Relaxed structures from a DFT study of the bcc W(110) / about 10 Å of melt-quenched Ti2ON / bcc W(110) junction

They can include metastable forms and reference structures, such as a clean host or a free molecule. Learned potentials proposed many of the starting structures, and made any amorphous part.

One of the parted halves (N13O14Ti28W60, net moment 2 μB), relaxed in r2SCAN with the first 24 atoms held:
115
Lattice="8.9633 0 0 -4.4816 9.507 0 0 0 44" pbc="T T F"
W 3.721 0.808 34.65
W 8.203 0.808 34.65
W 1.481 2.392 34.65
W 5.962 2.392 34.65
W -0.76 3.977 34.65
W 3.721 3.977 34.65
W 1.481 5.561 34.65
W 5.962 5.561 34.65
W -0.76 7.146 34.65
W 3.721 7.146 34.65
W -3.001 8.73 34.65
W 1.481 8.73 34.65
W 1.481 0.808 36.891
W 5.962 0.808 36.891
W -0.76 2.392 36.891
W 3.721 2.392 36.891
W 1.481 3.977 36.891
W 5.962 3.977 36.891
W -0.76 5.561 36.891
W 3.721 5.561 36.891
W -3.001 7.146 36.891
W 1.481 7.146 36.891
W -0.76 8.73 36.891
W 3.721 8.73 36.891
O -0.212 0.909 19.497
N 0.061 3.833 19.604
O 2.239 8.483 19.935
O 3.914 0.064 20.25
O 3.167 2.55 20.325
N 6.161 2.25 20.439
Ti -0.811 2.286 20.471
Ti 4.732 3.58 20.515
Ti 1.708 3.874 20.519
O 3.322 5.089 20.574
Ti -0.799 5.213 20.663
Ti -1.643 8.062 20.667
Ti 4.018 9.033 20.744
Ti 5.687 0.352 20.826
Ti 2.268 6.819 20.89
N 0.905 5.485 21.546
N -3.025 9.17 21.54
Ti 2.828 1.127 21.666
O 1.078 2.437 21.751
N -1.808 6.597 21.925
N 3.867 7.315 21.922
N 7.551 0.696 22.059
O -1.149 3.772 22.085
O 5.229 4.141 22.281
O 4.673 1.224 22.486
Ti 6.352 2.37 22.747
Ti 0.179 6.988 22.716
Ti 3.827 5.462 22.791
Ti -3.399 7.654 22.9
Ti 0.486 0.843 23.042
Ti 0.723 4.067 23.019
Ti -2.177 5.125 23.213
Ti 2.706 8.504 23.266
O 2.582 4.149 23.532
N 2.27 0.821 23.836
O 0.831 8.401 23.882
O -0.215 5.475 24.122
Ti 4.063 0.623 24.286
N 4.503 8.78 24.326
O 0.022 2.333 24.356
N 6.547 3.711 24.595
Ti 1.769 2.017 25.448
N 3.736 2.208 25.542
Ti 3.17 4.301 25.474
Ti 8.176 0.761 25.634
Ti -0.627 6.745 25.585
Ti 3.766 7.325 25.594
Ti -2.747 8.788 25.571
Ti -0.675 3.839 25.675
Ti 5.684 2.494 25.796
O 1.317 3.953 25.774
Ti 5.827 5.467 25.75
N -0.752 8.747 25.776
Ti 1.314 8.759 25.832
N 4.653 4.104 26.726
W 3.67 2.395 27.786
W -0.766 8.754 27.841
W 1.441 0.797 27.902
W 1.396 3.982 27.851
W 3.716 5.565 27.936
W -3.011 7.149 27.919
W 1.475 7.1 27.919
W 3.707 8.708 27.919
W 5.962 0.803 28.011
W -0.776 2.348 27.952
W -0.778 5.564 27.958
W 6.076 3.968 28.121
W 1.492 2.392 30.14
W -2.992 8.729 30.147
W 3.697 0.818 30.152
W 8.211 0.798 30.181
W 5.947 2.375 30.199
W -0.73 3.972 30.193
W 3.704 3.976 30.159
W 1.482 5.562 30.161
W 5.956 5.577 30.198
W -0.761 7.152 30.178
W 3.721 7.152 30.174
W 1.465 8.719 30.162
W 1.482 0.81 32.402
W 5.958 0.801 32.411
W -0.757 2.387 32.401
W 3.716 2.387 32.399
W 1.486 3.977 32.402
W 5.961 3.975 32.413
W -0.759 5.563 32.405
W 3.718 5.562 32.404
W 1.481 7.143 32.404
W -3 7.153 32.413
W -0.761 8.732 32.399
W 3.722 8.729 32.398

One of the parted halves (N11O15Ti25W60), relaxed in r2SCAN with the first 24 atoms held:
111
Lattice="8.9633 0 0 -4.4816 9.507 0 0 0 44" pbc="T T F"
W 2.241 0 6.5
W 6.722 0 6.5
W 0 1.584 6.5
W 4.482 1.584 6.5
W 2.241 3.169 6.5
W 6.722 3.169 6.5
W 0 4.753 6.5
W 4.482 4.753 6.5
W -2.241 6.338 6.5
W 2.241 6.338 6.5
W 0 7.922 6.5
W 4.482 7.922 6.5
W 0 0 8.741
W 4.482 0 8.741
W 2.241 1.584 8.741
W 6.722 1.584 8.741
W 0 3.169 8.741
W 4.482 3.169 8.741
W -2.241 4.753 8.741
W 2.241 4.753 8.741
W 0 6.338 8.741
W 4.482 6.338 8.741
W -2.241 7.922 8.741
W 2.241 7.922 8.741
W -0.002 1.584 10.983
W 4.48 1.584 10.981
W 2.242 3.168 10.986
W 6.724 3.17 10.98
W 0.007 4.759 10.987
W 4.48 4.758 10.981
W -2.243 6.342 10.989
W 2.245 6.337 10.998
W 0.003 7.922 10.995
W 4.474 7.923 10.99
W -2.245 9.505 10.983
W 2.238 9.501 10.985
W 2.226 1.592 13.207
W 6.721 1.583 13.193
W 0.002 3.165 13.204
W 4.48 3.17 13.202
W -2.24 4.76 13.199
W 2.255 4.761 13.237
W 0.014 6.344 13.23
W -2.257 7.928 13.223
W -0.013 9.505 13.216
W 4.468 9.497 13.22
W 4.478 6.343 13.251
W 2.245 7.91 13.26
W 2.198 0.023 15.449
W -0.032 1.591 15.43
W 4.459 1.676 15.386
W 6.725 3.21 15.409
W 0.017 4.746 15.403
W 4.51 4.782 15.448
W -2.16 6.333 15.433
W 2.222 9.491 15.419
W 2.232 3.161 15.464
W -0.045 7.963 15.494
W 2.185 6.308 15.573
W 4.477 7.877 15.563
N 5.284 6.281 16.887
Ti 6.521 1.569 17.496
Ti -0.036 0.154 17.74
Ti 3.977 0.323 17.672
O 2.571 6.212 17.684
Ti -0.105 6.333 17.673
Ti -2.401 7.868 17.738
Ti 0.312 3.261 17.773
Ti 6.446 4.667 17.832
Ti 2.029 8.179 17.782
Ti 3.19 4.187 17.923
N 3.845 2.22 18.466
O -0.699 4.754 18.64
Ti 4.312 6.757 18.586
O 5.598 0.187 18.764
O 0.593 1.616 18.875
O 6.783 2.802 18.91
O -1.782 9.267 19.116
N 1.795 3.939 19.254
N 4.704 4.791 19.34
N 0.528 7.092 19.387
N 3.387 8.578 19.378
Ti 2.415 1.875 19.632
Ti 5.062 2.85 19.839
Ti 7.966 1.473 20.088
O -3.225 7.278 20.069
Ti 0.472 5.156 20.226
Ti -1.244 7.619 20.277
Ti 1.466 8.466 20.422
Ti 3.046 4.552 20.814
O -0.333 3.275 20.886
Ti 5.592 5.474 21.108
O 6.266 1.696 21.172
O -1.282 5.893 21.226
Ti 4.143 8.263 21.153
N 3.311 2.564 21.329
O -0.268 8.756 21.472
N 0.328 0.583 21.574
N 3.959 6.083 21.91
Ti 0.945 2.29 22.075
O 1.26 4.838 22.114
N 2.483 8.52 22.262
Ti 5.07 2.631 22.412
Ti -0.826 4.197 22.491
Ti 7.475 0.994 22.617
O 6.175 4.193 22.585
Ti 2.168 6.518 22.619
Ti 0.749 8.805 23.068
N -0.462 2.562 23.374
O 5.496 1.125 23.584
O 0.849 7.183 23.875

One of the parted halves (N11O15Ti25W60, net moment 1.5 μB), relaxed in r2SCAN with the first 24 atoms held:
111
Lattice="8.9633 0 0 -4.4816 9.507 0 0 0 44" pbc="T T F"
W 2.241 0 6.5
W 6.722 0 6.5
W 0 1.584 6.5
W 4.482 1.584 6.5
W 2.241 3.169 6.5
W 6.722 3.169 6.5
W 0 4.753 6.5
W 4.482 4.753 6.5
W -2.241 6.338 6.5
W 2.241 6.338 6.5
W 0 7.922 6.5
W 4.482 7.922 6.5
W 0 0 8.741
W 4.482 0 8.741
W 2.241 1.584 8.741
W 6.722 1.584 8.741
W 0 3.169 8.741
W 4.482 3.169 8.741
W -2.241 4.753 8.741
W 2.241 4.753 8.741
W 0 6.338 8.741
W 4.482 6.338 8.741
W -2.241 7.922 8.741
W 2.241 7.922 8.741
W 2.236 0 10.982
W 0 1.585 10.984
W 4.48 1.584 10.982
W 2.241 3.17 10.986
W 6.727 3.17 10.979
W 0.007 4.759 10.99
W 4.48 4.758 10.982
W -2.244 6.34 10.987
W 2.245 6.338 10.997
W 0.003 7.922 10.995
W 4.473 7.923 10.99
W 2.239 9.501 10.984
W 2.226 1.596 13.213
W 6.725 1.585 13.192
W 0.005 3.166 13.209
W 4.48 3.172 13.196
W -2.239 4.757 13.203
W 2.255 4.761 13.245
W 0.015 6.343 13.227
W 4.473 6.342 13.247
W -2.26 7.929 13.215
W -0.01 9.504 13.21
W 4.465 9.5 13.221
W 2.242 7.912 13.261
W 2.2 0.023 15.425
W -0.034 1.598 15.443
W 4.471 1.677 15.373
W 6.723 3.216 15.412
W 0.024 4.744 15.416
W -2.171 6.315 15.402
W 2.219 9.497 15.428
W 2.247 3.165 15.486
W 4.499 4.786 15.459
W -0.046 7.967 15.497
W 2.174 6.323 15.581
W 4.45 7.883 15.563
N 5.234 6.279 16.864
Ti 6.482 1.593 17.505
Ti -2.403 7.859 17.551
Ti 3.877 0.453 17.702
Ti -0.164 6.308 17.675
O 2.621 6.278 17.714
Ti -0.06 0.196 17.765
Ti 0.244 3.284 17.777
Ti 1.989 8.198 17.803
Ti 3.129 4.318 17.942
Ti 6.375 4.732 17.877
N 3.713 2.284 18.573
O -0.776 4.747 18.663
Ti 4.359 6.844 18.704
O 5.507 0.222 18.754
O 0.527 1.638 18.941
O 6.68 2.826 18.936
O -1.857 9.097 18.993
N 1.718 4.038 19.274
N 4.642 4.887 19.424
N 0.429 7.099 19.378
N 3.299 8.635 19.428
Ti 2.265 2.149 19.713
Ti 4.987 2.945 19.889
Ti 7.874 1.538 20.15
Ti 0.362 5.184 20.273
Ti -1.409 7.617 20.255
O -3.389 7.372 20.419
Ti 1.322 8.504 20.403
O -0.368 3.298 20.933
Ti 2.939 4.69 20.889
O 6.148 1.814 21.227
O -1.426 5.864 21.218
Ti 3.973 8.329 21.244
Ti 5.429 5.546 21.275
N 3.174 2.705 21.408
O -0.449 8.793 21.418
N 0.157 0.633 21.683
N 3.756 6.18 22.043
Ti 0.759 2.339 22.203
O 1.13 4.937 22.155
N 2.264 8.6 22.272
Ti 4.918 2.781 22.477
Ti -1.032 4.295 22.562
Ti 7.28 1.069 22.677
Ti 1.971 6.594 22.711
O 5.942 4.346 22.797
Ti 0.525 8.903 23.045
N -0.634 2.598 23.445
O 5.307 1.199 23.59
O 0.627 7.322 23.91

One of the parted halves (N8O4Ti13W60), relaxed in r2SCAN with the first 24 atoms held:
85
Lattice="8.9633 0 0 -4.4816 9.507 0 0 0 44" pbc="T T F"
W 1.19 0.712 34.649
W 5.672 0.712 34.649
W -1.05 2.296 34.649
W 3.431 2.296 34.649
W 1.19 3.881 34.649
W 5.672 3.881 34.649
W -1.05 5.465 34.649
W 3.431 5.465 34.649
W -3.291 7.05 34.649
W 1.19 7.05 34.649
W -1.05 8.634 34.649
W 3.431 8.634 34.649
W 3.431 0.712 36.89
W 7.913 0.712 36.89
W 1.19 2.296 36.89
W 5.672 2.296 36.89
W -1.05 3.881 36.89
W 3.431 3.881 36.89
W 1.19 5.465 36.89
W 5.672 5.465 36.89
W -1.05 7.05 36.89
W 3.431 7.05 36.89
W -3.291 8.634 36.89
W 1.19 8.634 36.89
O 1.93 0.014 22.212
Ti 3.106 0.786 23.393
Ti 5.117 5.867 23.428
Ti -3.836 9.059 23.452
N 3.857 4.721 24.072
N 4.346 7.41 24.203
O -0.248 9.173 24.285
O -0.231 0.808 24.539
N -2.278 5.917 24.46
N 2.577 2.158 24.61
O 1.897 8.008 24.911
Ti 4.159 3.243 25.292
Ti 2.912 6.117 25.298
Ti 0.119 7.515 25.492
Ti 5.527 0.416 25.608
N 5.854 2.318 25.602
Ti 1.451 3.573 25.591
N 0.92 5.538 25.553
Ti 1.617 0.657 25.696
Ti 7.822 2.157 25.71
Ti -1.044 5.104 25.688
Ti 3.489 8.771 25.663
Ti -3.181 7.152 25.776
N 4.329 5.619 26.617
N -1.847 8.557 26.559
W 5.634 2.291 27.79
W 3.423 3.958 27.817
W 1.121 5.516 27.763
W 3.454 0.631 27.901
W 1.215 2.272 27.943
W 3.455 7.026 27.949
W -1.079 7.07 27.938
W 7.904 0.689 27.959
W -1.027 3.832 27.991
W 5.782 5.431 28.006
W 1.223 8.609 27.969
W -3.365 8.64 28.064
W 3.445 2.3 30.132
W 1.215 3.888 30.141
W 1.191 0.723 30.189
W 5.667 0.722 30.154
W -1.06 2.29 30.172
W 5.659 3.866 30.156
W -1.02 5.457 30.186
W 3.417 5.46 30.155
W -3.29 7.037 30.198
W 1.189 7.041 30.157
W -1.05 8.644 30.186
W 3.42 8.641 30.214
W 3.433 0.716 32.397
W 7.909 0.714 32.409
W 1.19 2.302 32.399
W 5.669 2.295 32.4
W -1.046 3.88 32.398
W 3.429 3.876 32.395
W 1.197 5.464 32.399
W 5.67 5.454 32.407
W -1.049 7.047 32.409
W 3.429 7.044 32.405
W -3.289 8.637 32.418
W 1.185 8.633 32.404

One of the parted halves (N4O7Ti10W60), relaxed in r2SCAN with the first 24 atoms held:
81
Lattice="8.9633 0 0 -4.4816 9.507 0 0 0 44" pbc="T T F"
W 2.241 0 6.5
W 6.722 0 6.5
W 0 1.584 6.5
W 4.482 1.584 6.5
W 2.241 3.169 6.5
W 6.722 3.169 6.5
W 0 4.753 6.5
W 4.482 4.753 6.5
W -2.241 6.338 6.5
W 2.241 6.338 6.5
W 0 7.922 6.5
W 4.482 7.922 6.5
W 0 0 8.741
W 4.482 0 8.741
W 2.241 1.584 8.741
W 6.722 1.584 8.741
W 0 3.169 8.741
W 4.482 3.169 8.741
W -2.241 4.753 8.741
W 2.241 4.753 8.741
W 0 6.338 8.741
W 4.482 6.338 8.741
W -2.241 7.922 8.741
W 2.241 7.922 8.741
W 6.723 0.009 10.988
W 0.002 1.583 10.992
W 4.478 1.581 10.986
W 2.235 3.162 10.975
W 6.729 3.171 10.987
W -0.007 4.755 10.988
W 4.487 4.76 10.984
W -2.247 6.342 10.994
W 2.237 6.347 10.969
W -0.006 7.926 11
W 4.481 7.931 10.996
W -2.243 9.502 10.987
W 2.236 1.577 13.22
W 6.741 1.594 13.212
W 0.001 3.169 13.237
W 4.496 3.164 13.178
W 2.228 4.739 13.176
W -2.227 4.762 13.238
W -0.027 6.346 13.209
W 4.468 6.341 13.208
W 2.234 7.943 13.224
W -0.009 9.498 13.225
W -2.262 7.919 13.275
W -4.47 9.498 13.257
W 2.096 6.302 15.263
W 6.723 0.001 15.406
W 4.53 1.608 15.411
W 2.341 3.177 15.37
W 4.508 4.787 15.409
W -2.216 6.366 15.444
W 2.241 0.054 15.494
W -0.016 1.625 15.524
W 6.685 3.226 15.476
W -0.032 4.723 15.554
W -0.044 7.94 15.594
W 4.448 7.915 15.686
N 3.524 6.117 16.672
N 0.939 3.223 16.977
Ti 2.237 7.51 17.627
Ti 2.235 1.732 17.723
Ti 2.47 4.724 17.7
Ti 5.164 0.395 17.75
Ti -0.882 3.208 17.83
O 0.246 8.041 17.755
Ti 4.979 3.016 17.88
Ti 5.055 6.046 17.917
N 4.268 8.033 17.905
Ti -2.841 8.546 17.94
Ti 8.122 0.435 17.966
Ti -0.442 6.104 18.05
O 6.685 1.724 18.423
O -2.212 6.883 18.574
O 3.893 1.544 18.67
N 4.178 4.522 18.672
O 1.429 6.01 18.677
O 1.007 0.702 18.761
O -0.938 4.592 18.984

One of the parted halves (N15O12Ti28W60), relaxed in r2SCAN with the first 24 atoms held:
115
Lattice="8.9633 0 0 -4.4816 9.507 0 0 0 44" pbc="T T F"
W 3.673 1.379 34.424
W 8.154 1.379 34.424
W 1.432 2.964 34.424
W 5.914 2.964 34.424
W -0.809 4.548 34.424
W 3.673 4.548 34.424
W 1.432 6.133 34.424
W 5.914 6.133 34.424
W -0.809 7.717 34.424
W 3.673 7.717 34.424
W -3.05 9.302 34.424
W 1.432 9.302 34.424
W 1.432 1.379 36.665
W 5.914 1.379 36.665
W -0.809 2.964 36.665
W 3.673 2.964 36.665
W 1.432 4.548 36.665
W 5.914 4.548 36.665
W -0.809 6.133 36.665
W 3.673 6.133 36.665
W -3.05 7.717 36.665
W 1.432 7.717 36.665
W -0.809 9.302 36.665
W 3.673 9.302 36.665
O -1.485 9.393 19.149
N 1.45 9.093 19.321
Ti -0.168 8.43 20.061
Ti 5.823 1.364 20.235
Ti 2.857 1.26 20.33
O -0.548 3.811 20.341
N -0.483 6.504 20.309
N 2.237 3.291 20.631
Ti 0.914 5.13 20.636
Ti -1.978 5.274 20.638
Ti 2.784 8.545 20.569
Ti 3.965 4.202 20.688
Ti 0.471 2.174 20.802
O 5.809 3.354 20.769
O 5.207 5.884 20.757
N 7.543 0.899 21.201
N 4.325 0.649 21.415
N 1.505 0.629 21.624
Ti 7.396 2.751 22.01
N 3.716 7.895 22.243
O 0.828 5.616 22.386
Ti 5.389 6.956 22.422
Ti 5.835 0.224 22.588
O -1.678 4.782 22.56
Ti -0.812 6.747 22.558
Ti 8.821 0.208 22.682
O 0.373 2.702 22.709
Ti -1.475 9.444 22.842
Ti 2.444 3.046 22.868
Ti 2.774 6.134 22.92
Ti 5.771 3.907 23.629
N -2.288 7.87 23.841
O 4.212 2.861 23.896
Ti -0.06 4.293 23.852
N 4.626 5.877 23.87
N 0.124 9.28 24.109
N 2.02 4.422 24.189
O 2.191 1.437 24.331
O 2.072 7.331 24.3
O -0.478 6.085 24.629
Ti 7.656 1.825 25.111
N 3.83 9.432 25.062
Ti 3.91 4.469 25.218
Ti -2.7 6.259 25.177
Ti 3.859 7.416 25.283
Ti -0.714 7.928 25.347
Ti 3.969 1.355 25.376
Ti 1.73 9.019 25.372
Ti -3.112 9.402 25.401
N 6.027 4.254 25.475
O 5.884 1.488 25.575
N -0.277 3.391 25.552
Ti 1.427 5.935 25.568
Ti 1.567 2.915 25.671
N 2.642 4.486 26.629
W 5.969 4.515 27.499
W -0.772 2.998 27.631
W 3.696 6.098 27.647
W -3.004 7.696 27.613
W 3.716 9.284 27.611
W 5.953 1.404 27.657
W 3.67 2.98 27.742
W 1.455 7.705 27.703
W -0.787 9.312 27.686
W 1.472 1.348 27.789
W -0.821 6.156 27.776
W 1.297 4.577 28.023
W 8.155 1.364 29.91
W 5.921 2.96 29.902
W 5.891 6.133 29.914
W -0.809 7.715 29.934
W 3.696 7.729 29.903
W -3.044 9.284 29.932
W 1.45 9.309 29.916
W 3.699 1.365 29.951
W 1.425 2.936 30.015
W -0.871 4.549 29.963
W 3.696 4.559 29.957
W 1.448 6.182 30.013
W 1.432 1.364 32.187
W 5.922 1.381 32.168
W -0.82 2.959 32.179
W 3.683 2.962 32.179
W 5.907 4.549 32.175
W 1.427 4.55 32.192
W -0.816 6.138 32.177
W 3.68 6.139 32.181
W -3.048 7.713 32.167
W 1.437 7.735 32.189
W -0.805 9.302 32.177
W 3.676 9.302 32.164

One of the parted halves (N15O12Ti28W60, net moment 1.4 μB), relaxed in r2SCAN with the first 24 atoms held:
115
Lattice="8.9633 0 0 -4.4816 9.507 0 0 0 44" pbc="T T F"
W 3.673 1.379 34.424
W 8.154 1.379 34.424
W 1.432 2.964 34.424
W 5.914 2.964 34.424
W -0.809 4.548 34.424
W 3.673 4.548 34.424
W 1.432 6.133 34.424
W 5.914 6.133 34.424
W -0.809 7.717 34.424
W 3.673 7.717 34.424
W -3.05 9.302 34.424
W 1.432 9.302 34.424
W 1.432 1.379 36.665
W 5.914 1.379 36.665
W -0.809 2.964 36.665
W 3.673 2.964 36.665
W 1.432 4.548 36.665
W 5.914 4.548 36.665
W -0.809 6.133 36.665
W 3.673 6.133 36.665
W -3.05 7.717 36.665
W 1.432 7.717 36.665
W -0.809 9.302 36.665
W 3.673 9.302 36.665
O -1.487 9.39 19.145
N 1.451 9.085 19.323
Ti -0.165 8.432 20.065
Ti 5.834 1.362 20.224
Ti 2.835 1.243 20.336
O -0.526 3.812 20.337
N -0.468 6.503 20.299
Ti 0.934 5.137 20.613
Ti -1.958 5.27 20.616
Ti 2.778 8.545 20.589
N 2.248 3.277 20.673
O 5.828 3.358 20.666
Ti 3.969 4.241 20.658
O 5.238 5.896 20.741
Ti 0.466 2.162 20.816
N 7.544 0.898 21.202
N 4.32 0.666 21.406
N 1.494 0.604 21.625
Ti 7.388 2.762 21.993
N 3.739 7.877 22.233
O 0.844 5.586 22.376
Ti 5.405 6.942 22.419
O -1.69 4.787 22.547
Ti 5.829 0.283 22.594
Ti -0.792 6.746 22.554
Ti 8.81 0.198 22.688
O 0.359 2.682 22.727
Ti -1.475 9.434 22.839
Ti 2.414 3.045 22.873
Ti 2.783 6.126 22.921
Ti 5.785 3.897 23.646
N -2.287 7.861 23.839
O 4.205 2.87 23.87
Ti -0.068 4.288 23.852
N 4.631 5.866 23.868
N 0.124 9.279 24.101
N 2.014 4.418 24.196
O 2.189 1.444 24.331
O 2.079 7.327 24.296
O -0.471 6.086 24.621
N 3.835 9.43 25.039
Ti 7.66 1.822 25.108
Ti 3.908 4.464 25.218
Ti -2.7 6.257 25.181
Ti 3.864 7.414 25.281
Ti -0.714 7.929 25.343
Ti 3.968 1.355 25.371
Ti 1.733 9.016 25.363
Ti -3.11 9.407 25.403
N 6.03 4.25 25.483
O 5.885 1.489 25.566
N -0.28 3.393 25.557
Ti 1.426 5.935 25.566
Ti 1.564 2.917 25.68
N 2.642 4.486 26.631
W 5.969 4.516 27.506
W -0.773 2.998 27.631
W 3.695 6.097 27.646
W -3.004 7.696 27.613
W 3.714 9.282 27.615
W 5.954 1.403 27.652
W 3.671 2.978 27.741
W 1.455 7.706 27.7
W -0.786 9.313 27.683
W 1.471 1.347 27.789
W -0.82 6.156 27.776
W 1.297 4.577 28.025
W 3.699 1.364 29.949
W 8.155 1.364 29.909
W 5.921 2.959 29.902
W 5.891 6.133 29.915
W -0.809 7.715 29.933
W 3.696 7.729 29.903
W -3.043 9.283 29.933
W 1.449 9.309 29.915
W 1.425 2.936 30.015
W -0.871 4.549 29.964
W 3.696 4.559 29.957
W 1.448 6.182 30.013
W 1.432 1.364 32.187
W 5.922 1.38 32.167
W -0.82 2.958 32.179
W 3.683 2.962 32.178
W 5.907 4.549 32.176
W 1.427 4.55 32.193
W -0.816 6.138 32.177
W 3.68 6.139 32.182
W -3.048 7.713 32.167
W 1.437 7.735 32.189
W -0.805 9.302 32.177
W 3.676 9.302 32.164
